Relaxed structures from a DFT study of these cases:
- an O vacancy with 2 N in place of 2 O beside it near the interface of amorphous Al2O3 on amorphous InGaZn4O7
- an O vacancy near the interface of amorphous Al2O3 on amorphous InGaZn4O7

They can include metastable forms and reference structures, such as a clean host or a free molecule. Learned potentials proposed many of the starting structures, and made any amorphous part.

A periodic cell (Al52Ga11In11N2O152Zn44, charge +2), relaxed in r2SCAN:
272
Lattice="11 0 0 0 11 0 0 0 25.5228" pbc="T T T"
O 2.2 0.334 0.017
Zn 3.597 4.413 0.031
Al 3.645 1.362 0.062
Zn 0.589 1.363 0.221
O 5.566 3.948 0.158
O 8.572 7.734 0.161
Al 10.71 4.588 0.34
Zn 2.26 6.98 0.388
Zn 10.533 7.902 0.405
Zn 5.115 8.637 0.371
Ga 6.67 0.499 0.516
In 7.566 5.801 0.629
O 7.025 9.726 0.58
O 3.233 8.845 0.793
Zn 8.636 2.326 1.419
O 3.005 5.599 1.446
O 6.036 7.185 1.421
O 3.963 1.895 1.722
O 10.435 1.57 1.838
O 6.889 1.374 2.127
O 7.772 4.008 2.068
O 10.863 4.484 2.132
O 0.882 7.613 2.076
In 7.756 8.447 2.123
In 5.72 3.204 2.267
Zn 4.476 6.531 2.374
Zn 1.354 5.711 2.578
O 8.762 6.633 2.602
Zn 2.366 8.9 2.629
Zn 10.706 10.915 2.819
O 9.529 9.38 2.985
Ga 3.05 0.956 3.06
O 1.671 10.681 3.064
Zn 0.323 2.809 3.171
O 4.902 4.89 3.324
Zn 10.467 7.671 3.498
O 3.794 7.897 3.636
In 8.919 4.846 3.675
O 6.94 9.553 3.676
Zn 6.33 0.596 3.836
O 2.149 2.43 3.831
O 4.412 10.974 3.816
O 5.458 2.499 4.402
O 1.925 5.461 4.462
Zn 5.234 8.975 4.464
In 3.435 3.869 4.6
Ga 8.641 9.989 4.633
O 10.184 3.392 4.715
O 10.275 0.168 4.821
O 0.919 8.367 4.825
Zn 5.724 5.785 4.854
O 9.916 6.329 5.131
Zn 2.603 7.29 5.085
Zn 1.045 10.325 5.192
O 7.534 5.03 5.315
O 7.639 0.396 5.392
O 6.332 7.399 5.634
Zn 4.341 0.599 5.669
In 0.341 4.865 5.778
Zn 9.381 1.565 5.907
O 8.894 8.651 5.887
Ga 8.102 6.88 6.026
O 2.468 0.326 6.149
O 4.6 4.673 6.087
In 6.421 3.264 6.173
O 4.97 9.761 6.252
In 10.761 7.994 6.583
O 1.742 3.613 6.73
Zn 1.418 1.7 6.837
O 3.235 7.701 6.863
Zn 6.63 10.707 6.937
O 5.429 1.438 7.083
O 8.169 2.478 7.138
Zn 5.361 8.127 7.274
Zn 2.901 9.636 7.309
O 0.821 9.555 7.389
O 0.484 6.208 7.519
O 10.688 1.503 7.595
O 8.58 6.878 7.891
Zn 4.578 5.089 7.969
O 6.145 3.998 8.232
Zn 2.27 6.859 8.262
Zn 4.156 1.214 8.528
Zn 9.648 2.866 8.518
O 6.743 9.486 8.457
Ga 1.848 3.857 8.572
O 5.496 6.723 8.594
Zn 0.006 10.82 8.576
Zn 6.893 2.261 8.711
Zn 7.189 5.601 8.832
O 3.797 10.33 8.928
Zn 10.115 5.749 8.965
O 2.637 2.263 9.062
O 3.013 5.17 9.141
O 8.696 4.442 9.301
O 0.296 4.013 9.508
In 8.276 8.427 9.508
O 9.57 10.113 9.739
O 5.621 1.316 9.919
O 2.082 7.851 9.865
Zn 5.655 10.218 9.999
O 8.457 1.979 10.083
O 1.126 0.075 10.196
O 10.104 7.088 10.445
Zn 5.348 7.335 10.381
In 2.745 9.67 10.64
O 7.336 6.889 10.73
Ga 8.531 0.3 10.791
In 2.061 1.794 11.016
Ga 8.328 3.651 10.986
Ga 0.811 7.35 11.048
Zn 3.334 5.075 11.112
O 7.316 9.988 11.166
O 4.657 8.921 11.254
Ga 5.391 2.37 11.405
O 6.533 3.819 11.357
Zn 0.237 4.369 11.509
Zn 10.908 10.373 11.523
O 3.775 3.234 11.835
O 1.563 5.822 11.936
O 4.708 6.149 11.926
O 3.026 0.261 12.049
O 9.43 4.678 11.98
Zn 8.905 6.599 12.102
O 0.826 8.834 12.121
O 9.567 0.464 12.32
O 0.681 2.65 12.295
Zn 6.449 5.518 12.305
O 5.644 1.083 12.736
Zn 4.714 7.885 12.982
Zn 7.571 9.518 12.993
Al 4.135 0.372 13.35
Ga 9.966 2.033 13.386
O 8.089 2.548 13.356
O 8.911 8.144 13.495
O 7.641 5.821 13.745
Al 1.923 6.117 13.739
O 2.998 7.513 13.817
Zn 10.819 8.494 13.798
Zn 4.346 3.845 13.905
Zn 1.628 2.549 14.112
O 6.295 8.345 14.084
O 2.493 4.456 14.166
Ga 6.763 1.599 14.271
O 0.362 6.691 14.337
O 0.248 1.134 14.388
O 4.191 9.905 14.354
O 3.623 1.619 14.513
O 10.245 3.616 14.464
Zn 8.339 4.182 14.624
O 7.086 10.713 14.577
Al 7.716 7.291 14.806
Al 2.803 8.861 14.932
O 1.184 9.548 14.861
N 4.931 2.295 15.046
Al 5.752 9.672 15.299
Al 0.267 10.889 15.583
O 4.54 4.895 15.725
O 7.802 1.633 15.934
O 9.619 10.168 15.96
O 1.543 3.162 16.145
Al 10.792 3.691 16.095
Al 2.79 4.491 16.071
O 2.116 6.143 16.118
Al 0.395 6.678 16.105
O 6.522 6.788 16.077
O 9.104 7.337 16.205
Al 7.99 10.887 16.205
N 7.718 4.361 16.566
Al 6.056 5.183 16.566
O 3.29 8.409 16.576
O 5.275 10.969 16.634
O 6.88 9.154 16.669
O 10.559 5.304 16.757
Al 4.892 1.688 16.872
O 0.881 0.465 17.048
O 0.444 8.174 17.122
Al 9.758 8.769 17.067
O 9.986 2.744 17.261
Al 8.068 2.65 17.396
Al 8.868 5.592 17.426
Al 3.433 6.5 17.402
Al 1.611 1.933 17.493
Al 6.523 7.601 17.69
O 3.346 1.57 17.778
O 3.127 4.689 17.843
O 6.063 2.582 17.925
Al 2.026 8.732 17.86
O 7.7 0.068 17.965
O 5.171 6.281 18.091
Al 6.095 10.319 18.103
O 7.787 6.634 18.487
O 2.588 7.288 18.684
O 9.506 9.452 18.68
O 2.344 10.129 18.835
O 1.173 2.938 18.873
O 5.715 8.757 18.894
O 9.291 4.676 19.016
O 8.728 2.033 19.112
Al 10.229 3.114 19.084
Al 3.407 0.5 19.247
Al 8.95 0.24 19.288
O 5.167 0.241 19.389
Al 2.553 4.166 19.435
Al 5.774 3.07 19.603
O 6.512 4.674 19.932
Al 5.264 5.914 19.942
O 3.967 3.05 20.032
O 1.202 5.317 20.021
Al 8.235 5.645 20.07
O 0.79 8.466 20.091
Al 10.057 8.568 20.077
O 10.701 0.309 20.241
Al 2.055 6.991 20.343
O 9.342 7.061 20.418
Al 1.244 10.207 20.399
O 3.651 5.576 20.543
Al 4.994 8.662 20.55
O 7.798 10.801 20.604
O 2.473 0.517 20.769
O 10.594 3.061 20.91
Al 6.175 0.393 20.985
O 5.881 7.175 21.049
O 3.296 8.378 20.998
O 5.983 2.137 21.093
Al 0.628 4.398 21.397
Al 10.789 1.469 21.67
O 9.608 9.224 21.668
O 5.342 9.965 21.654
Al 4.325 2.651 21.799
O 2.246 3.787 22.007
O 8.428 5.551 21.963
O 1.876 6.629 22.122
Al 9.069 7.297 22.16
O 1.006 10.104 22.332
Al 8.463 10.492 22.251
O 9.283 1.147 22.538
Al 3.343 5.342 22.465
Al 2.399 0.358 22.564
O 4.042 1.152 22.716
O 4.762 4.102 22.77
Al 3.006 8.088 22.761
O 1.119 1.65 22.929
O 10.835 4.821 22.945
O 7.663 7.965 22.945
O 6.85 0.369 22.956
Al 6.019 7.231 23.02
O 4.265 6.847 23.088
Al 8.993 4.597 23.309
O 10.478 7.492 23.253
O 7.589 3.398 23.379
Al 10.66 9.32 23.352
Al 5.09 10.564 23.394
O 3.29 9.873 23.5
Al 7.936 1.686 23.552
Al 0.864 6.353 23.653
Al 1.701 3.283 23.76
O 8.985 9.95 23.909
Al 6.074 4.236 23.969
O 2.338 5.1 24.067
O 6.582 5.9 24.148
O 5.794 8.87 24.084
O 1.986 7.866 24.225
Al 7.722 8.876 24.545
O 3.09 2.742 24.732
Al 2.151 9.585 25.021
O 5.071 0.421 25.09
O 0.456 3.181 25.107
O 9.105 4.74 25.103
O 0.331 9.536 25.065
O 8.026 1.49 25.278
O 0.379 6.151 25.416

A periodic cell (Al52Ga11In11N2O152Zn44, charge +2), relaxed in r2SCAN:
272
Lattice="11 0 0 0 11 0 0 0 25.5228" pbc="T T T"
O 2.284 0.372 0.095
Al 3.72 1.4 0.096
Zn 3.7 4.453 0.072
Zn 0.637 1.353 0.241
O 5.659 3.99 0.175
O 8.666 7.812 0.172
Zn 5.183 8.691 0.336
Al 10.79 4.623 0.358
Zn 2.352 7.022 0.37
Zn 10.623 7.972 0.376
Ga 6.736 0.554 0.508
In 7.65 5.861 0.649
O 7.102 9.784 0.574
O 3.306 8.886 0.788
Zn 8.7 2.353 1.423
O 6.089 7.248 1.404
O 3.07 5.652 1.452
O 4.052 1.927 1.75
O 10.485 1.586 1.851
O 6.957 1.398 2.133
O 7.838 4.025 2.07
O 10.93 4.522 2.146
O 0.93 7.665 2.058
In 7.804 8.495 2.123
In 5.796 3.235 2.282
Zn 4.55 6.574 2.373
Zn 1.417 5.761 2.571
O 8.767 6.644 2.577
Zn 2.42 8.937 2.622
Zn 10.734 10.939 2.844
Ga 3.093 0.982 3.049
O 9.57 9.394 3.011
O 1.708 10.708 3.074
Zn 0.369 2.834 3.172
O 4.943 4.916 3.316
Zn 10.516 7.686 3.475
O 3.83 7.923 3.631
In 8.962 4.864 3.67
O 6.978 9.581 3.684
O 4.446 0.003 3.824
Zn 6.362 0.628 3.84
O 2.192 2.452 3.813
O 5.516 2.527 4.403
O 1.969 5.479 4.453
Zn 5.271 8.995 4.46
In 3.474 3.883 4.591
O 10.213 3.401 4.71
Ga 8.671 9.999 4.661
O 10.297 0.177 4.843
O 0.965 8.392 4.809
Zn 5.748 5.798 4.853
O 9.964 6.349 5.081
Zn 2.644 7.305 5.076
Zn 1.082 10.345 5.172
O 7.567 5.05 5.304
O 7.663 0.413 5.405
O 6.348 7.422 5.614
Zn 4.323 0.597 5.677
In 0.385 4.862 5.756
Zn 9.394 1.582 5.929
O 8.916 8.652 5.918
Ga 8.117 6.872 5.988
O 4.626 4.688 6.085
O 2.464 0.319 6.181
In 6.435 3.278 6.192
O 4.948 9.761 6.244
In 10.807 7.978 6.545
O 1.778 3.597 6.705
Zn 1.428 1.684 6.921
O 3.23 7.688 6.871
Zn 6.603 10.743 6.911
O 5.405 1.448 7.093
O 8.165 2.494 7.156
Zn 5.341 8.117 7.255
Zn 2.897 9.621 7.327
O 0.835 9.511 7.427
O 0.498 6.189 7.487
O 10.667 1.496 7.615
O 8.572 6.798 7.837
Zn 4.568 5.095 7.973
O 6.128 3.993 8.246
Zn 2.272 6.836 8.272
O 6.696 9.509 8.4
Zn 4.14 1.191 8.543
Ga 1.861 3.84 8.546
Zn 10.979 10.8 8.545
Zn 9.606 2.854 8.566
O 5.465 6.725 8.583
Zn 6.876 2.278 8.756
Zn 7.17 5.567 8.892
Zn 10.067 5.697 8.898
O 2.55 2.186 9.008
O 3.791 10.3 8.96
O 3.01 5.128 9.166
In 8.257 8.435 9.273
O 0.265 4.004 9.413
O 8.653 4.397 9.434
O 9.501 10.093 9.681
O 2.169 7.753 9.925
O 5.584 1.301 9.951
Zn 5.6 10.167 9.988
O 8.433 1.939 10.09
O 1.113 10.978 10.177
O 10.177 7.105 10.289
Zn 5.339 7.308 10.394
O 7.336 6.978 10.539
In 2.744 9.614 10.682
Ga 8.464 0.261 10.789
In 1.994 1.714 10.99
Ga 0.841 7.259 11.05
Ga 8.256 3.542 11.155
Zn 3.286 5.082 11.173
O 7.183 10.044 11.168
O 4.63 8.86 11.313
Ga 5.306 2.321 11.428
O 6.43 3.797 11.389
Zn 0.193 4.335 11.361
Zn 10.827 10.198 11.382
O 3.635 3.154 11.762
Zn 8.835 6.799 11.767
O 9.4 4.843 11.904
O 4.731 6.117 11.923
O 3.07 0.257 12.029
O 1.494 5.723 11.975
O 0.791 8.752 12.107
O 0.53 2.599 12.165
O 9.543 0.259 12.296
Zn 6.347 5.371 12.517
O 8.211 2.509 12.941
O 5.497 1.291 12.999
Zn 4.566 7.795 13.028
Zn 7.469 9.497 12.961
Ga 9.98 1.882 13.235
O 8.769 8.078 13.286
Al 3.983 0.378 13.483
Zn 10.663 8.47 13.711
Zn 4.107 3.388 13.765
Zn 9.411 5.035 13.842
O 2.808 7.41 13.822
O 7.588 5.683 13.881
Al 1.688 6.025 13.88
O 10.909 6.508 14.105
Ga 6.863 2.134 14.234
Zn 1.459 2.579 14.157
O 2.482 4.377 14.167
O 6.195 8.177 14.189
O 0.249 1.05 14.276
O 10.357 3.5 14.401
O 4.099 9.809 14.37
O 7.074 10.631 14.53
O 3.293 1.495 14.688
Al 7.67 7.232 14.826
O 1.078 9.407 14.844
Al 2.703 8.721 14.986
N 5.446 3.122 15.163
Al 5.728 9.634 15.253
Al 0.313 10.852 15.502
O 8.056 1.796 15.671
O 1.506 6.009 15.824
Al 8.09 0.067 15.899
O 9.158 7.66 15.895
O 9.649 10.277 15.902
Al 2.605 4.655 16.04
O 4.273 5.558 15.951
Al 10.851 6.712 15.989
Al 4.417 1.637 16.13
Al 10.628 3.707 16.098
Al 5.894 4.789 16.073
O 1.387 3.245 16.185
O 6.935 6.321 16.285
O 5.273 0.099 16.429
O 9.893 5.278 16.534
O 3.132 8.232 16.62
O 6.626 9.001 16.701
O 0.864 0.454 16.983
Al 9.731 8.9 17.023
O 0.298 8.094 17.157
O 9.935 2.732 17.313
N 7.116 3.998 17.275
Al 1.554 1.938 17.405
Al 3.63 6.528 17.436
Al 8.151 2.257 17.493
O 3.334 1.664 17.594
Al 8.42 5.313 17.642
O 7.739 0.272 17.684
O 2.998 4.745 17.783
Al 6.529 7.54 17.813
Al 6.107 10.404 17.94
Al 1.862 8.594 18.035
O 6.476 2.857 18.092
O 5.155 6.533 18.398
O 7.862 6.69 18.645
O 2.571 7.151 18.707
O 9.403 9.493 18.662
O 2.474 10.142 18.717
O 1.155 2.856 18.853
O 5.87 8.946 18.987
Al 3.489 0.559 19.077
O 9.275 4.617 19.133
O 5.266 0.439 19.217
O 8.838 1.932 19.213
Al 10.244 3.082 19.164
Al 9.041 0.189 19.32
Al 2.506 4.037 19.288
Al 5.851 3.269 19.727
O 0.833 8.639 19.802
O 4.01 3.185 19.975
Al 10.117 8.596 20.018
O 1.372 5.203 20.081
Al 5.375 6.067 20.118
O 10.774 0.332 20.203
O 6.599 4.817 20.156
Al 8.357 5.7 20.213
Al 1.341 10.292 20.282
Al 2.35 6.813 20.395
O 9.545 7.055 20.476
Al 5.066 8.776 20.563
O 7.804 10.823 20.563
O 2.577 0.592 20.662
O 3.805 5.694 20.75
Al 6.189 0.493 20.853
O 10.701 3.059 20.955
O 3.367 8.394 20.991
O 5.962 2.211 21.119
O 5.979 7.353 21.176
Al 0.779 4.346 21.47
O 9.66 9.269 21.618
O 5.305 10.153 21.595
Al 10.855 1.448 21.68
Al 4.242 2.759 21.818
O 2.407 3.73 22.097
O 8.533 5.641 22.055
O 1.934 6.661 22.143
Al 9.175 7.383 22.194
O 1.085 10.14 22.227
Al 8.474 10.517 22.229
Al 2.472 0.389 22.49
O 9.324 1.166 22.492
Al 3.469 5.402 22.585
O 4.047 1.241 22.734
O 4.848 4.151 22.823
Al 3.065 8.15 22.765
O 1.177 1.644 22.943
O 6.917 0.409 22.964
O 10.946 4.834 22.972
O 7.763 8.039 22.986
Al 6.095 7.331 23.076
O 4.33 6.934 23.188
Al 9.099 4.634 23.349
O 10.575 7.574 23.275
Al 10.75 9.402 23.32
O 7.69 3.446 23.381
Al 5.151 10.683 23.365
Al 8.007 1.72 23.541
O 3.337 9.94 23.486
Al 0.936 6.401 23.667
Al 1.78 3.286 23.828
O 9.08 10.018 23.882
Al 6.177 4.288 23.989
O 2.412 5.142 24.107
O 5.864 8.974 24.057
O 6.657 5.964 24.178
O 2.04 7.928 24.228
Al 7.824 8.962 24.56
O 3.16 2.79 24.8
O 0.414 9.642 25.03
Al 2.233 9.65 25.026
O 5.14 0.487 25.082
O 0.513 3.191 25.137
O 9.186 4.785 25.131
O 8.102 1.535 25.271
O 0.448 6.19 25.422

A periodic cell (Al52Ga11In11N2O152Zn44, charge +3, net moment 1 μB), relaxed in r2SCAN:
272
Lattice="11 0 0 0 11 0 0 0 25.5228" pbc="T T T"
O 2.306 0.357 0.074
Al 3.747 1.381 0.101
Zn 3.712 4.448 0.072
Zn 0.665 1.35 0.25
O 5.666 3.961 0.181
O 8.657 7.764 0.191
Al 10.81 4.6 0.364
Zn 2.348 7.008 0.393
Zn 10.614 7.93 0.415
Zn 5.187 8.661 0.381
Ga 6.755 0.522 0.543
O 7.103 9.75 0.604
In 7.643 5.818 0.669
O 3.306 8.862 0.808
Zn 8.709 2.345 1.449
O 6.092 7.209 1.434
O 3.067 5.623 1.461
O 10.495 1.567 1.85
O 4.045 1.908 1.758
O 7.826 4.006 2.092
O 0.929 7.631 2.075
In 7.801 8.454 2.147
O 6.96 1.379 2.16
O 10.93 4.492 2.152
In 5.787 3.204 2.29
Zn 4.541 6.543 2.386
Zn 1.413 5.728 2.581
O 8.787 6.619 2.608
Zn 2.403 8.914 2.637
Zn 10.715 10.913 2.837
O 9.559 9.366 3.025
Ga 3.079 0.957 3.052
O 1.692 10.688 3.072
Zn 0.361 2.812 3.183
O 4.941 4.883 3.325
Zn 10.505 7.656 3.482
O 3.812 7.888 3.637
In 8.945 4.84 3.696
O 6.967 9.549 3.697
Zn 6.353 0.588 3.847
O 2.182 2.428 3.821
O 4.435 10.969 3.812
O 5.476 2.484 4.424
Zn 5.242 8.98 4.443
O 1.949 5.446 4.468
In 3.465 3.861 4.582
O 10.191 3.373 4.72
Ga 8.658 9.97 4.675
O 10.272 0.154 4.842
O 0.95 8.369 4.806
Zn 5.734 5.778 4.861
O 9.936 6.323 5.127
Zn 2.623 7.273 5.077
Zn 1.064 10.337 5.169
O 7.546 5.021 5.33
O 7.639 0.378 5.422
O 6.334 7.399 5.617
Zn 4.315 0.6 5.663
In 0.362 4.84 5.774
Zn 9.374 1.573 5.908
O 8.893 8.629 5.948
Ga 8.097 6.854 6.014
O 4.609 4.659 6.088
O 2.451 0.33 6.16
In 6.41 3.256 6.188
O 4.9 9.738 6.228
In 10.794 7.967 6.542
O 1.722 3.609 6.773
O 3.208 7.653 6.873
Zn 6.566 10.683 6.901
Zn 1.443 1.687 6.951
O 5.387 1.41 7.124
O 8.132 2.459 7.159
Zn 5.295 8.075 7.226
Zn 2.892 9.608 7.275
O 0.832 9.508 7.392
O 0.456 6.182 7.515
O 10.648 1.504 7.59
O 8.5 6.764 7.888
Zn 4.517 5.03 7.977
O 6.085 3.933 8.265
Zn 2.241 6.807 8.271
O 6.611 9.447 8.397
Zn 9.591 2.826 8.539
Zn 10.941 10.793 8.474
Zn 4.083 1.173 8.555
Ga 1.797 3.834 8.618
O 5.455 6.675 8.559
Zn 6.805 2.174 8.695
Zn 7.126 5.508 8.837
Zn 10.077 5.684 8.921
O 3.727 10.282 8.926
O 2.483 2.155 9.008
O 2.983 5.117 9.177
In 8.106 8.343 9.334
O 8.649 4.372 9.376
O 0.241 4.015 9.557
O 9.421 10.016 9.562
O 2.11 7.725 9.923
O 5.566 1.247 9.965
Zn 5.511 10.135 9.973
O 8.409 1.88 10.092
O 1.008 10.976 10.141
Zn 5.15 7.272 10.314
O 10.145 7.052 10.356
In 2.666 9.6 10.631
Ga 8.372 0.157 10.66
O 7.238 6.803 10.677
In 1.904 1.692 11.004
Ga 8.195 3.534 11.004
Ga 0.83 7.216 11.096
O 7.17 9.866 11.093
Zn 3.217 5.022 11.206
Zn 10.706 10.041 11.192
O 4.582 8.846 11.258
Ga 5.221 2.311 11.412
O 6.414 3.735 11.399
Zn 0.077 4.336 11.561
O 3.549 3.119 11.701
Zn 8.874 6.73 11.815
O 3.06 0.212 11.902
O 4.625 6.139 11.887
O 9.195 4.767 12.007
O 1.457 5.703 12.025
O 0.319 2.486 12.143
O 0.738 8.759 12.082
O 9.389 0.03 12.233
Zn 6.372 5.506 12.195
Zn 7.458 9.494 12.944
O 5.386 1.278 12.981
Zn 4.618 7.833 12.988
Ga 9.859 1.609 13.079
O 8.186 2.454 13.129
O 8.724 7.976 13.326
Al 3.806 0.455 13.446
O 2.869 7.565 13.768
Zn 10.727 8.54 13.752
Zn 3.968 3.177 13.883
Zn 8.717 4.312 13.882
Al 1.819 6.127 13.912
O 7.124 5.522 14.068
Zn 1.209 2.682 14.154
O 2.497 4.447 14.186
O 0.161 6.741 14.226
O 6.203 8.247 14.23
O 2.87 1.623 14.318
Ga 6.778 1.78 14.285
O 10.445 3.902 14.443
O 4.106 9.972 14.399
O 10.889 1.194 14.464
O 7.036 10.701 14.485
Al 7.746 7.307 14.771
O 1.133 9.626 14.835
Al 2.736 8.872 14.933
N 5.477 2.989 15.208
Al 5.683 9.72 15.283
Al 5.879 4.804 15.426
Al 0.236 10.954 15.595
O 7.915 1.598 15.82
O 4.356 5.562 15.837
O 1.838 6.202 15.917
O 9.205 7.594 15.934
Al 2.656 4.656 16.031
Al 0.138 6.818 16.02
O 9.611 10.232 15.991
Al 10.607 3.921 16.148
Al 7.964 10.851 16.07
O 1.332 3.34 16.24
O 6.856 6.63 16.317
O 3.312 8.397 16.547
O 5.42 0.173 16.565
N 7.269 5.307 16.589
O 6.812 9.159 16.698
Al 5.046 1.926 16.797
O 10.441 5.508 16.933
O 0.79 0.659 17.038
O 9.13 3.504 17.016
O 0.442 8.264 17.112
Al 9.778 8.838 17.062
Al 3.689 6.529 17.336
Al 1.69 2.042 17.42
Al 8.083 2.136 17.527
O 3.441 1.685 17.693
Al 8.859 5.235 17.73
O 3.14 4.724 17.776
O 7.793 0.223 17.896
Al 6.654 7.605 17.932
Al 2.051 8.662 17.861
O 6.32 2.606 17.996
Al 6.169 10.417 18.076
O 5.197 6.625 18.359
O 7.981 6.615 18.628
O 2.606 7.194 18.61
O 9.512 9.412 18.723
O 2.405 10.148 18.742
O 1.166 2.962 18.847
O 9.272 1.861 18.891
O 6.035 8.931 19.052
Al 3.47 0.534 19.158
Al 9.179 0.139 19.324
O 5.228 0.33 19.341
O 9.309 4.537 19.349
Al 10.41 3.127 19.372
Al 2.614 4.226 19.387
Al 5.828 3.179 19.623
O 4.021 3.127 19.996
O 6.558 4.755 20.011
Al 5.315 6.004 20.034
O 1.268 5.27 20.068
O 0.903 8.468 20.058
Al 10.166 8.523 20.107
O 10.837 0.252 20.29
Al 8.295 5.683 20.264
Al 2.185 6.967 20.322
Al 1.375 10.194 20.375
O 9.519 7.011 20.538
O 3.697 5.623 20.584
Al 5.133 8.717 20.592
O 7.913 10.937 20.588
O 2.59 0.512 20.732
Al 6.252 0.466 20.961
O 3.408 8.403 20.977
O 6.041 2.205 21.075
O 10.791 2.995 21.092
O 5.985 7.23 21.14
Al 0.782 4.405 21.509
O 9.665 9.24 21.665
O 5.434 10.05 21.656
Al 10.959 1.359 21.784
Al 4.357 2.72 21.802
O 2.392 3.767 22.079
O 8.461 5.614 22.099
O 1.954 6.652 22.128
Al 9.166 7.346 22.247
O 1.087 10.145 22.327
Al 8.532 10.522 22.259
Al 3.442 5.378 22.522
Al 2.539 0.361 22.55
O 9.405 1.144 22.581
O 4.145 1.199 22.704
O 4.869 4.151 22.778
Al 3.088 8.12 22.757
O 6.955 0.414 22.958
O 1.28 1.623 23.011
O 10.916 4.879 22.983
O 7.747 8.012 22.999
O 4.343 6.889 23.12
Al 6.104 7.27 23.081
O 10.576 7.554 23.314
O 7.695 3.413 23.407
Al 9.091 4.619 23.377
Al 10.752 9.373 23.389
Al 5.196 10.618 23.404
O 3.38 9.912 23.495
Al 8.052 1.702 23.588
Al 0.953 6.395 23.68
Al 1.837 3.273 23.832
O 9.074 9.983 23.924
Al 6.172 4.258 23.992
O 2.431 5.129 24.099
O 5.868 8.92 24.099
O 6.646 5.931 24.206
O 2.069 7.909 24.227
Al 7.814 8.918 24.585
O 3.231 2.773 24.775
Al 2.244 9.623 25.039
O 5.168 0.457 25.098
O 0.56 3.187 25.134
O 0.424 9.595 25.088
O 9.194 4.75 25.157
O 8.119 1.502 25.31
O 0.468 6.17 25.435
